Relaxed structures from a DFT study of W on Pt's site at the coherent twin boundary on (111) in Pt (Fm-3m)

They can include metastable forms and reference structures, such as a clean host or a free molecule. Learned potentials proposed many of the starting structures, and made any amorphous part.

A guest at one site (Pt191W), relaxed in r2SCAN:
192
Lattice="8.3613 -4.8274 0 0 9.6548 0 0 0 36.4897" pbc="T T T"
Pt 5.574 -3.218 2.231
Pt 1.397 -0.804 2.25
Pt 4.178 -0.804 2.25
Pt 6.962 -0.801 2.225
Pt 0.002 1.612 2.25
Pt 5.573 1.612 2.25
Pt 1.392 4.02 2.25
Pt 4.182 4.02 2.25
Pt 6.974 4.026 2.225
Pt 0 6.437 2.231
Pt 2.787 6.43 2.225
Pt 2.787 1.609 2.271
Pt 2.787 -1.598 4.523
Pt 5.586 -1.612 4.507
Pt 1.391 0.803 4.549
Pt 4.183 0.803 4.549
Pt 6.977 0.796 4.507
Pt 0.01 3.213 4.523
Pt 2.787 3.221 4.549
Pt 5.565 3.213 4.523
Pt 8.349 3.215 4.507
Pt 1.397 5.644 4.507
Pt 4.177 5.644 4.507
Pt 6.959 5.623 4.507
Pt 4.188 -2.391 6.786
Pt 6.984 -2.432 6.786
Pt 5.608 -0.02 6.782
Pt 6.952 2.396 6.786
Pt 0.024 4.822 6.786
Pt 5.551 4.822 6.786
Pt 8.327 4.808 6.782
Pt 2.787 4.867 6.782
Pt 1.386 7.264 6.786
Pt 2.787 0.031 6.854
Pt 1.42 2.398 6.854
Pt 4.154 2.398 6.854
Pt 5.574 -3.218 9.085
Pt 1.403 -0.765 9.085
Pt 4.171 -0.765 9.085
Pt 6.982 -0.813 9.085
Pt 0.039 1.597 9.085
W 2.787 1.609 9.085
Pt 5.535 1.597 9.085
Pt 1.423 3.995 9.085
Pt 4.151 3.995 9.085
Pt 6.954 4.015 9.085
Pt 0 6.437 9.085
Pt 2.787 6.453 9.085
Pt 2.787 0.031 11.317
Pt 1.42 2.398 11.317
Pt 4.154 2.398 11.317
Pt 4.188 -2.391 11.384
Pt 6.984 -2.432 11.384
Pt 5.608 -0.02 11.389
Pt 6.952 2.396 11.384
Pt 0.024 4.822 11.384
Pt 5.551 4.822 11.384
Pt 8.327 4.808 11.389
Pt 2.787 4.867 11.389
Pt 1.386 7.264 11.384
Pt 2.787 -1.598 13.648
Pt 1.391 0.803 13.622
Pt 4.183 0.803 13.622
Pt 0.01 3.213 13.648
Pt 2.787 3.221 13.622
Pt 5.565 3.213 13.648
Pt 5.586 -1.612 13.663
Pt 6.977 0.796 13.663
Pt 8.349 3.215 13.663
Pt 1.397 5.644 13.663
Pt 4.177 5.644 13.663
Pt 6.959 5.623 13.663
Pt 5.574 -3.218 15.939
Pt 1.397 -0.804 15.921
Pt 4.178 -0.804 15.921
Pt 6.962 -0.801 15.945
Pt 0.002 1.612 15.921
Pt 2.787 1.609 15.9
Pt 5.573 1.612 15.921
Pt 1.392 4.02 15.921
Pt 4.182 4.02 15.921
Pt 6.974 4.026 15.945
Pt 0 6.437 15.939
Pt 2.787 6.43 15.945
Pt 4.181 -2.412 18.211
Pt 6.969 -2.414 18.211
Pt 0.004 0.002 18.207
Pt 2.787 0.002 18.194
Pt 5.571 0.002 18.207
Pt 1.395 2.413 18.194
Pt 4.179 2.413 18.194
Pt 6.967 2.413 18.211
Pt 0.001 4.827 18.211
Pt 2.787 4.823 18.207
Pt 5.573 4.827 18.211
Pt 1.394 7.242 18.211
Pt 2.787 -1.608 20.482
Pt 5.575 -1.609 20.486
Pt 1.393 0.805 20.474
Pt 4.181 0.805 20.474
Pt 6.968 0.804 20.486
Pt 0.001 3.217 20.482
Pt 2.787 3.218 20.474
Pt 5.573 3.217 20.482
Pt 8.36 3.218 20.486
Pt 1.394 5.633 20.486
Pt 4.18 5.633 20.486
Pt 6.967 5.631 20.486
Pt 2.787 1.609 22.747
Pt 5.574 -3.218 22.761
Pt 1.393 -0.803 22.756
Pt 4.181 -0.803 22.756
Pt 6.969 -0.805 22.759
Pt 0.001 1.608 22.756
Pt 5.573 1.608 22.756
Pt 1.395 4.022 22.756
Pt 4.179 4.022 22.756
Pt 6.966 4.022 22.759
Pt 0 6.437 22.761
Pt 2.787 6.438 22.759
Pt 4.181 -2.412 25.03
Pt 6.969 -2.414 25.03
Pt 0 0 25.028
Pt 2.787 0.002 25.026
Pt 5.574 0 25.028
Pt 1.395 2.413 25.026
Pt 4.179 2.413 25.026
Pt 6.967 2.413 25.03
Pt 0.001 4.827 25.03
Pt 2.787 4.828 25.028
Pt 5.573 4.827 25.03
Pt 1.393 7.242 25.03
Pt 6.968 -4.022 27.33
Pt 2.787 -1.61 27.33
Pt 5.574 -1.609 27.33
Pt 1.394 0.805 27.33
Pt 4.18 0.805 27.33
Pt 6.967 0.805 27.33
Pt -0.001 3.219 27.33
Pt 2.787 3.218 27.33
Pt 5.575 3.219 27.33
Pt 1.393 5.631 27.33
Pt 4.181 5.631 27.33
Pt 0.001 8.046 27.33
Pt 4.181 -2.412 29.631
Pt 6.969 -2.414 29.631
Pt 0 0 29.632
Pt 2.787 0.002 29.634
Pt 5.574 0 29.632
Pt 1.395 2.413 29.634
Pt 4.179 2.413 29.634
Pt 6.967 2.413 29.631
Pt 0.001 4.827 29.631
Pt 2.787 4.828 29.632
Pt 5.573 4.827 29.631
Pt 1.393 7.242 29.631
Pt 5.574 -3.218 31.899
Pt 1.393 -0.803 31.905
Pt 4.181 -0.803 31.905
Pt 6.969 -0.805 31.901
Pt 0.001 1.608 31.905
Pt 2.787 1.609 31.913
Pt 5.573 1.608 31.905
Pt 1.395 4.022 31.905
Pt 4.179 4.022 31.905
Pt 6.966 4.022 31.901
Pt 0 6.437 31.899
Pt 2.787 6.438 31.901
Pt 2.787 -1.608 34.178
Pt 5.575 -1.609 34.174
Pt 1.393 0.805 34.186
Pt 4.181 0.805 34.186
Pt 6.968 0.804 34.174
Pt 0.001 3.217 34.178
Pt 2.787 3.218 34.186
Pt 5.573 3.217 34.178
Pt 8.36 3.218 34.174
Pt 1.394 5.633 34.174
Pt 4.18 5.633 34.174
Pt 6.967 5.631 34.174
Pt 4.181 -2.412 36.449
Pt 6.969 -2.414 36.449
Pt 6.967 2.413 36.449
Pt 0.001 4.827 36.449
Pt 5.573 4.827 36.449
Pt 1.394 7.242 36.449
Pt 0.004 0.002 36.453
Pt 2.787 0.002 36.466
Pt 5.571 0.002 36.453
Pt 1.395 2.413 36.466
Pt 4.179 2.413 36.466
Pt 2.787 4.823 36.453

A guest at one site (Pt191W), relaxed in r2SCAN:
192
Lattice="8.3613 -4.8274 0 0 9.6548 0 0 0 36.4897" pbc="T T T"
Pt 5.58 -3.222 2.246
Pt 4.19 -0.812 2.233
Pt 6.97 -0.793 2.233
Pt 2.781 1.606 2.246
Pt 5.563 1.605 2.233
Pt 1.392 4.034 2.233
Pt 4.171 4.015 2.233
Pt 0 6.443 2.246
Pt 2.798 6.432 2.233
Pt 1.397 -0.806 2.271
Pt 0 1.613 2.271
Pt 6.965 4.021 2.271
Pt 2.822 -1.63 4.507
Pt 5.603 -1.617 4.518
Pt 4.159 0.784 4.518
Pt 6.961 0.833 4.518
Pt 2.759 3.21 4.518
Pt 5.539 3.198 4.507
Pt 0 3.259 4.507
Pt 4.202 5.612 4.518
Pt 1.401 5.661 4.518
Pt 6.997 -4.04 4.571
Pt 1.365 0.788 4.571
Pt 0 8.079 4.571
Pt 6.995 -2.452 6.788
Pt 4.189 -2.418 6.779
W 0 0 6.814
Pt 2.74 -0.004 6.788
Pt 5.574 0 6.771
Pt 1.367 2.375 6.788
Pt 4.173 2.409 6.779
Pt 6.988 2.456 6.788
Pt 0 4.837 6.779
Pt 2.787 4.827 6.771
Pt 5.621 4.823 6.788
Pt 1.374 7.284 6.788
Pt 1.381 -0.797 9.045
Pt 0 1.595 9.045
Pt 6.98 4.03 9.045
Pt 5.543 -3.201 9.097
Pt 4.172 -0.789 9.07
Pt 6.959 -0.82 9.07
Pt 2.818 1.627 9.097
Pt 5.592 1.609 9.07
Pt 1.402 4.007 9.07
Pt 4.19 4.038 9.07
Pt 0 6.401 9.097
Pt 2.769 6.437 9.07
Pt 4.175 -2.411 11.384
Pt 6.969 -2.417 11.379
Pt 0 0 11.378
Pt 2.783 0.001 11.379
Pt 5.574 0 11.379
Pt 1.393 2.41 11.379
Pt 4.186 2.417 11.384
Pt 6.97 2.416 11.379
Pt 0 4.821 11.384
Pt 2.787 4.827 11.379
Pt 5.578 4.828 11.379
Pt 1.391 7.244 11.379
Pt 2.785 -1.608 13.65
Pt 0 3.216 13.65
Pt 5.576 3.219 13.65
Pt 6.965 -4.021 13.651
Pt 5.57 -1.607 13.66
Pt 1.396 0.806 13.651
Pt 4.184 0.807 13.66
Pt 6.968 0.8 13.66
Pt 2.791 3.22 13.66
Pt 1.393 5.628 13.66
Pt 4.177 5.634 13.66
Pt 0 8.042 13.651
Pt 5.574 -3.218 15.931
Pt 1.393 -0.804 15.925
Pt 4.179 -0.804 15.932
Pt 6.968 -0.807 15.932
Pt 0 1.608 15.925
Pt 2.788 1.609 15.931
Pt 5.576 1.611 15.932
Pt 1.393 4.021 15.932
Pt 4.183 4.023 15.932
Pt 6.968 4.023 15.925
Pt 0 6.436 15.931
Pt 2.786 6.438 15.932
Pt 4.181 -2.414 18.208
Pt 6.968 -2.414 18.205
Pt 0 0 18.203
Pt 2.787 0 18.205
Pt 5.574 0 18.209
Pt 1.393 2.414 18.205
Pt 4.18 2.413 18.208
Pt 6.968 2.414 18.205
Pt 0 4.828 18.208
Pt 2.787 4.827 18.209
Pt 5.574 4.827 18.205
Pt 1.394 7.242 18.205
Pt 6.968 -4.023 20.481
Pt 2.787 -1.609 20.482
Pt 5.575 -1.609 20.483
Pt 1.393 0.804 20.481
Pt 4.18 0.804 20.483
Pt 6.968 0.805 20.483
Pt 0 3.218 20.482
Pt 2.787 3.218 20.483
Pt 5.574 3.218 20.482
Pt 1.394 5.632 20.483
Pt 4.181 5.632 20.483
Pt 0 8.046 20.481
Pt 5.575 -3.219 22.757
Pt 1.393 -0.804 22.757
Pt 4.18 -0.805 22.757
Pt 6.968 -0.805 22.757
Pt 0 1.609 22.757
Pt 2.787 1.609 22.757
Pt 5.574 1.609 22.757
Pt 1.393 4.023 22.757
Pt 4.181 4.023 22.757
Pt 6.968 4.023 22.757
Pt 0 6.437 22.757
Pt 2.787 6.437 22.757
Pt 4.181 -2.414 25.028
Pt 6.968 -2.414 25.029
Pt 0 0 25.03
Pt 2.786 0 25.029
Pt 5.574 0 25.028
Pt 1.393 2.413 25.029
Pt 4.181 2.414 25.028
Pt 6.968 2.414 25.029
Pt 0 4.827 25.028
Pt 2.787 4.827 25.028
Pt 5.575 4.827 25.029
Pt 1.393 7.242 25.029
Pt 6.968 -4.023 27.333
Pt 2.787 -1.609 27.331
Pt 5.574 -1.609 27.329
Pt 1.394 0.805 27.333
Pt 4.181 0.804 27.329
Pt 6.967 0.805 27.329
Pt 0 3.218 27.331
Pt 2.787 3.218 27.329
Pt 5.574 3.218 27.331
Pt 1.394 5.632 27.329
Pt 4.181 5.632 27.329
Pt 0 8.046 27.333
Pt 4.182 -2.414 29.63
Pt 6.969 -2.414 29.633
Pt 0 0 29.64
Pt 2.786 -0.001 29.633
Pt 5.574 0 29.628
Pt 1.393 2.413 29.633
Pt 4.179 2.413 29.63
Pt 6.968 2.415 29.633
Pt 0 4.829 29.63
Pt 2.787 4.827 29.628
Pt 5.575 4.827 29.633
Pt 1.394 7.242 29.633
Pt 5.575 -3.219 31.903
Pt 1.394 -0.805 31.91
Pt 4.181 -0.805 31.9
Pt 6.968 -0.804 31.9
Pt 0 1.61 31.91
Pt 2.786 1.609 31.903
Pt 5.574 1.609 31.9
Pt 1.393 4.023 31.9
Pt 4.18 4.022 31.9
Pt 6.967 4.023 31.91
Pt 0 6.438 31.903
Pt 2.788 6.436 31.9
Pt 6.969 -4.024 34.187
Pt 2.784 -1.608 34.177
Pt 5.576 -1.609 34.174
Pt 1.392 0.804 34.187
Pt 4.18 0.803 34.174
Pt 6.967 0.806 34.174
Pt 0 3.215 34.177
Pt 2.786 3.218 34.174
Pt 5.577 3.22 34.177
Pt 1.394 5.633 34.174
Pt 4.182 5.631 34.174
Pt 0 8.047 34.187
Pt 4.174 -2.41 36.439
Pt 5.574 0 36.447
Pt 4.187 2.417 36.439
Pt 0 4.82 36.439
Pt 2.787 4.827 36.447
Pt 6.967 -2.417 36.462
Pt 0 0 36.48
Pt 2.785 0.003 36.462
Pt 1.395 2.41 36.462
Pt 6.971 2.414 36.462
Pt 5.577 4.83 36.462
Pt 1.39 7.242 36.462

A guest at one site (Pt191W), relaxed in r2SCAN:
192
Lattice="8.3613 -4.8274 0 0 9.6548 0 0 0 36.4897" pbc="T T T"
Pt 4.215 -0.824 2.231
Pt 6.993 -0.811 2.245
Pt 5.556 1.59 2.245
Pt 8.354 1.634 2.245
Pt 4.155 4.016 2.245
Pt 6.934 4.003 2.231
Pt 1.394 4.062 2.231
Pt 5.592 6.418 2.245
Pt 2.794 6.462 2.245
Pt 1.394 -0.774 2.288
Pt 0.027 1.594 2.288
Pt 2.76 1.594 2.288
Pt 7.014 -4.024 4.513
Pt 2.765 -1.569 4.513
Pt 5.575 -1.61 4.513
W 1.394 0.805 4.523
Pt 4.134 0.804 4.513
Pt 6.968 0.805 4.513
Pt 0.024 3.178 4.513
Pt 2.763 3.178 4.513
Pt 5.573 3.218 4.513
Pt 1.394 5.633 4.513
Pt 4.181 5.632 4.513
Pt 0.023 8.086 4.513
Pt 0.025 0.015 6.742
Pt 2.762 0.014 6.742
Pt 1.394 2.385 6.742
Pt 6.935 -2.395 6.792
Pt 5.558 0.017 6.776
Pt 8.354 -0.023 6.776
Pt 4.213 2.433 6.792
Pt 6.991 2.419 6.776
Pt 2.794 4.804 6.776
Pt 5.591 4.845 6.776
Pt 1.394 7.203 6.792
Pt 4.157 7.247 6.776
Pt 1.394 -0.806 9.059
Pt 4.197 -0.814 9.08
Pt 6.973 -0.803 9.091
Pt -0.001 1.61 9.059
Pt 2.788 1.61 9.059
Pt 5.573 1.604 9.091
Pt 8.357 1.613 9.091
Pt 1.394 4.041 9.08
Pt 4.175 4.025 9.091
Pt 6.952 4.014 9.08
Pt 2.791 6.44 9.091
Pt 5.575 6.431 9.091
Pt 4.181 -2.415 11.394
Pt 6.972 -2.416 11.383
Pt 0 0 11.37
Pt 2.787 0 11.37
Pt 5.575 0 11.394
Pt 1.394 2.414 11.37
Pt 4.176 2.411 11.383
Pt 6.967 2.413 11.394
Pt 0 4.828 11.394
Pt 2.787 4.828 11.394
Pt 5.573 4.827 11.394
Pt 1.394 7.246 11.383
Pt 1.394 0.805 13.644
Pt 6.969 -4.024 13.654
Pt 2.787 -1.607 13.654
Pt 5.577 -1.61 13.661
Pt 4.179 0.803 13.654
Pt 6.968 0.805 13.666
Pt 0.002 3.217 13.654
Pt 2.785 3.217 13.654
Pt 5.572 3.217 13.661
Pt 1.394 5.635 13.661
Pt 4.181 5.632 13.666
Pt 0 8.048 13.654
Pt 5.575 -3.218 15.933
Pt 1.394 -0.804 15.926
Pt 4.18 -0.804 15.931
Pt 6.968 -0.805 15.933
Pt 0.001 1.609 15.926
Pt 2.786 1.609 15.926
Pt 5.573 1.609 15.933
Pt 1.394 4.022 15.931
Pt 4.18 4.022 15.933
Pt 6.969 4.023 15.931
Pt 0 6.437 15.933
Pt 2.787 6.437 15.933
Pt 4.181 -2.414 18.208
Pt 6.969 -2.414 18.207
Pt 0 0 18.205
Pt 2.787 0 18.205
Pt 5.574 0 18.208
Pt 1.394 2.413 18.205
Pt 4.18 2.413 18.207
Pt 6.967 2.414 18.208
Pt 0 4.828 18.208
Pt 2.787 4.828 18.208
Pt 5.574 4.827 18.208
Pt 1.394 7.242 18.207
Pt 6.968 -4.023 20.483
Pt 2.787 -1.609 20.483
Pt 5.575 -1.609 20.483
Pt 1.394 0.805 20.482
Pt 4.18 0.804 20.483
Pt 6.968 0.805 20.484
Pt 0 3.218 20.483
Pt 2.787 3.218 20.483
Pt 5.574 3.218 20.483
Pt 1.394 5.632 20.483
Pt 4.181 5.632 20.484
Pt 0 8.046 20.483
Pt 5.575 -3.218 22.757
Pt 1.394 -0.804 22.758
Pt 4.181 -0.805 22.758
Pt 6.968 -0.805 22.757
Pt 0 1.609 22.758
Pt 2.787 1.609 22.758
Pt 5.574 1.609 22.757
Pt 1.394 4.023 22.758
Pt 4.18 4.023 22.757
Pt 6.968 4.023 22.758
Pt 0 6.437 22.757
Pt 2.787 6.437 22.757
Pt 4.18 -2.413 25.028
Pt 6.968 -2.414 25.029
Pt 0.001 0.001 25.031
Pt 2.786 0.001 25.031
Pt 5.574 0 25.028
Pt 1.394 2.413 25.031
Pt 4.18 2.413 25.029
Pt 6.968 2.414 25.028
Pt 0 4.827 25.028
Pt 2.787 4.827 25.028
Pt 5.575 4.827 25.028
Pt 1.394 7.242 25.029
Pt 6.968 -4.023 27.331
Pt 2.787 -1.609 27.331
Pt 5.575 -1.609 27.328
Pt 1.394 0.805 27.338
Pt 4.18 0.804 27.331
Pt 6.968 0.805 27.327
Pt 0 3.218 27.331
Pt 2.787 3.218 27.331
Pt 5.574 3.218 27.328
Pt 1.394 5.632 27.328
Pt 4.181 5.632 27.327
Pt 0 8.046 27.331
Pt 4.181 -2.414 29.629
Pt 6.968 -2.414 29.631
Pt 0 0 29.638
Pt 2.787 0 29.638
Pt 5.575 0 29.629
Pt 1.394 2.414 29.638
Pt 4.18 2.413 29.631
Pt 6.967 2.414 29.629
Pt 0 4.828 29.629
Pt 2.787 4.828 29.629
Pt 5.574 4.827 29.629
Pt 1.394 7.242 29.631
Pt 5.575 -3.219 31.899
Pt 1.394 -0.803 31.911
Pt 4.178 -0.803 31.901
Pt 6.969 -0.805 31.899
Pt 0.001 1.608 31.911
Pt 2.786 1.608 31.911
Pt 5.573 1.608 31.899
Pt 1.394 4.019 31.901
Pt 4.18 4.023 31.899
Pt 6.971 4.025 31.901
Pt 0 6.438 31.899
Pt 2.787 6.438 31.899
Pt 6.97 -4.02 34.184
Pt 5.568 -1.605 34.163
Pt 8.36 -1.612 34.184
Pt 1.394 0.805 34.201
Pt 4.179 0.807 34.184
Pt 6.968 0.805 34.171
Pt 2.788 3.215 34.184
Pt 5.58 3.222 34.163
Pt 1.394 5.625 34.163
Pt 4.181 5.632 34.171
Pt 0.003 8.046 34.184
Pt 2.784 8.046 34.184
Pt 4.191 -2.418 36.447
Pt 5.583 -0.006 36.447
Pt 6.958 2.41 36.447
Pt 0.001 4.838 36.447
Pt 2.786 4.838 36.447
Pt 5.566 4.821 36.447
Pt 6.972 -2.416 36.458
Pt 2.79 -0.002 36.48
Pt 1.394 2.417 36.48
Pt 4.177 2.411 36.458
Pt 8.358 4.826 36.48
Pt 1.394 7.245 36.458

A guest at one site (Pt191W), relaxed in r2SCAN:
192
Lattice="8.3613 -4.8274 0 0 9.6548 0 0 0 36.4897" pbc="T T T"
Pt 2.787 0.03 0.01
Pt 1.42 2.399 0.01
Pt 4.154 2.399 0.01
Pt 5.574 -3.218 2.239
Pt 1.417 -0.765 2.238
Pt 4.157 -0.765 2.238
Pt 6.967 -0.804 2.239
Pt 0.046 1.61 2.238
W 2.787 1.609 2.237
Pt 5.529 1.61 2.238
Pt 1.416 3.983 2.238
Pt 4.158 3.983 2.238
Pt 6.968 4.023 2.239
Pt 0 6.437 2.239
Pt 2.787 6.436 2.239
Pt 6.987 -4.003 4.507
Pt 5.548 -1.602 4.507
Pt 8.327 -1.589 4.521
Pt 1.421 0.82 4.464
Pt 4.153 0.82 4.464
Pt 6.949 0.824 4.507
Pt 2.787 3.187 4.464
Pt 5.609 3.238 4.521
Pt 1.386 5.606 4.507
Pt 4.188 5.606 4.507
Pt 2.787 8.006 4.521
Pt 0.026 8.052 4.507
Pt 6.957 -2.405 6.791
Pt 0.007 0.004 6.779
Pt 2.787 -0.005 6.757
Pt 5.567 0.004 6.779
Pt 8.349 0.005 6.791
Pt 1.389 2.416 6.757
Pt 4.185 2.416 6.757
Pt 6.978 2.422 6.791
Pt 2.787 4.819 6.779
Pt 5.587 4.832 6.791
Pt 1.396 7.228 6.791
Pt 4.178 7.228 6.791
Pt 5.574 -3.218 9.092
Pt 1.386 -0.798 9.078
Pt 4.188 -0.798 9.078
Pt 6.987 -0.816 9.102
Pt 0.001 1.599 9.078
Pt 2.787 1.609 9.057
Pt 5.573 1.599 9.078
Pt 1.403 4.026 9.078
Pt 4.171 4.026 9.078
Pt 6.949 4.012 9.102
Pt 0 6.437 9.092
Pt 2.787 6.458 9.102
Pt 4.183 -2.409 11.392
Pt 6.971 -2.418 11.392
Pt 2.787 0.002 11.375
Pt 5.577 -0.001 11.386
Pt 1.396 2.412 11.375
Pt 4.179 2.412 11.375
Pt 6.965 2.409 11.392
Pt 0.006 4.827 11.392
Pt 2.787 4.83 11.386
Pt 5.569 4.827 11.392
Pt 8.359 4.826 11.386
Pt 1.391 7.246 11.392
Pt 6.968 -4.023 13.66
Pt 2.787 -1.607 13.658
Pt 5.574 -1.609 13.66
Pt 1.394 0.805 13.651
Pt 4.18 0.805 13.651
Pt 6.968 0.804 13.66
Pt 0.002 3.217 13.658
Pt 2.787 3.217 13.651
Pt 5.572 3.217 13.658
Pt 1.394 5.632 13.66
Pt 4.18 5.632 13.66
Pt 0 8.046 13.66
Pt 5.574 -3.218 15.933
Pt 1.394 -0.804 15.931
Pt 4.18 -0.804 15.931
Pt 6.968 -0.805 15.932
Pt 0.001 1.609 15.931
Pt 2.787 1.609 15.927
Pt 5.573 1.609 15.931
Pt 1.394 4.022 15.931
Pt 4.18 4.022 15.931
Pt 6.968 4.023 15.932
Pt 0 6.437 15.933
Pt 2.787 6.437 15.932
Pt 4.181 -2.414 18.208
Pt 6.968 -2.414 18.208
Pt 0 0 18.207
Pt 2.787 0 18.207
Pt 5.574 0 18.207
Pt 1.394 2.414 18.207
Pt 4.18 2.414 18.207
Pt 6.968 2.414 18.208
Pt 0 4.827 18.208
Pt 2.787 4.827 18.207
Pt 5.574 4.827 18.208
Pt 1.394 7.241 18.208
Pt 6.968 -4.023 20.484
Pt 2.787 -1.609 20.484
Pt 5.575 -1.609 20.484
Pt 1.394 0.805 20.484
Pt 4.18 0.805 20.484
Pt 6.968 0.804 20.484
Pt 0.001 3.218 20.484
Pt 2.787 3.218 20.484
Pt 5.574 3.218 20.484
Pt 1.394 5.632 20.484
Pt 4.18 5.632 20.484
Pt 0 8.046 20.484
Pt 5.574 -3.218 22.756
Pt 1.394 -0.804 22.758
Pt 4.18 -0.804 22.758
Pt 6.967 -0.804 22.757
Pt 0.001 1.609 22.758
Pt 2.787 1.609 22.76
Pt 5.574 1.609 22.758
Pt 1.394 4.022 22.758
Pt 4.181 4.022 22.758
Pt 6.968 4.023 22.757
Pt 0 6.437 22.756
Pt 2.787 6.436 22.757
Pt 4.18 -2.414 25.027
Pt 6.968 -2.413 25.027
Pt 0.002 0.001 25.029
Pt 2.787 0.001 25.033
Pt 5.573 0.001 25.029
Pt 1.394 2.413 25.033
Pt 4.18 2.413 25.033
Pt 6.968 2.414 25.027
Pt -0.001 4.827 25.027
Pt 2.787 4.825 25.029
Pt 5.575 4.827 25.027
Pt 1.394 7.241 25.027
Pt 6.967 -4.023 27.327
Pt 2.787 -1.609 27.329
Pt 5.574 -1.61 27.327
Pt 1.393 0.804 27.337
Pt 4.181 0.804 27.337
Pt 6.968 0.805 27.327
Pt 0 3.218 27.329
Pt 2.787 3.219 27.337
Pt 5.574 3.218 27.329
Pt 1.393 5.632 27.327
Pt 4.181 5.632 27.327
Pt 0 8.045 27.327
Pt 4.181 -2.412 29.627
Pt 6.969 -2.415 29.627
Pt 0.003 0.002 29.63
Pt 2.787 0.001 29.64
Pt 5.572 0.002 29.63
Pt 1.395 2.413 29.64
Pt 4.179 2.413 29.64
Pt 6.966 2.412 29.627
Pt 0.002 4.827 29.627
Pt 2.787 4.824 29.63
Pt 5.572 4.827 29.627
Pt 1.393 7.243 29.627
Pt 5.574 -3.218 31.896
Pt 1.397 -0.804 31.91
Pt 4.177 -0.804 31.91
Pt 6.962 -0.801 31.888
Pt 0.002 1.612 31.91
Pt 2.787 1.609 31.926
Pt 5.572 1.612 31.91
Pt 1.392 4.02 31.91
Pt 4.182 4.02 31.91
Pt 6.974 4.026 31.888
Pt 0 6.437 31.896
Pt 2.787 6.43 31.888
Pt 2.787 -1.604 34.182
Pt 5.585 -1.614 34.171
Pt 1.39 0.802 34.203
Pt 4.184 0.802 34.203
Pt 6.977 0.798 34.171
Pt 0.004 3.216 34.182
Pt 2.787 3.223 34.203
Pt 5.57 3.216 34.182
Pt 8.351 3.214 34.171
Pt 1.395 5.643 34.171
Pt 4.179 5.643 34.171
Pt 6.959 5.625 34.171
Pt 5.608 -0.02 36.445
Pt 8.327 4.808 36.445
Pt 2.787 4.867 36.445
Pt 4.188 -2.389 36.459
Pt 6.986 -2.432 36.459
Pt 6.95 2.395 36.459
Pt 0.025 4.821 36.459
Pt 5.549 4.821 36.459
Pt 1.386 7.266 36.459
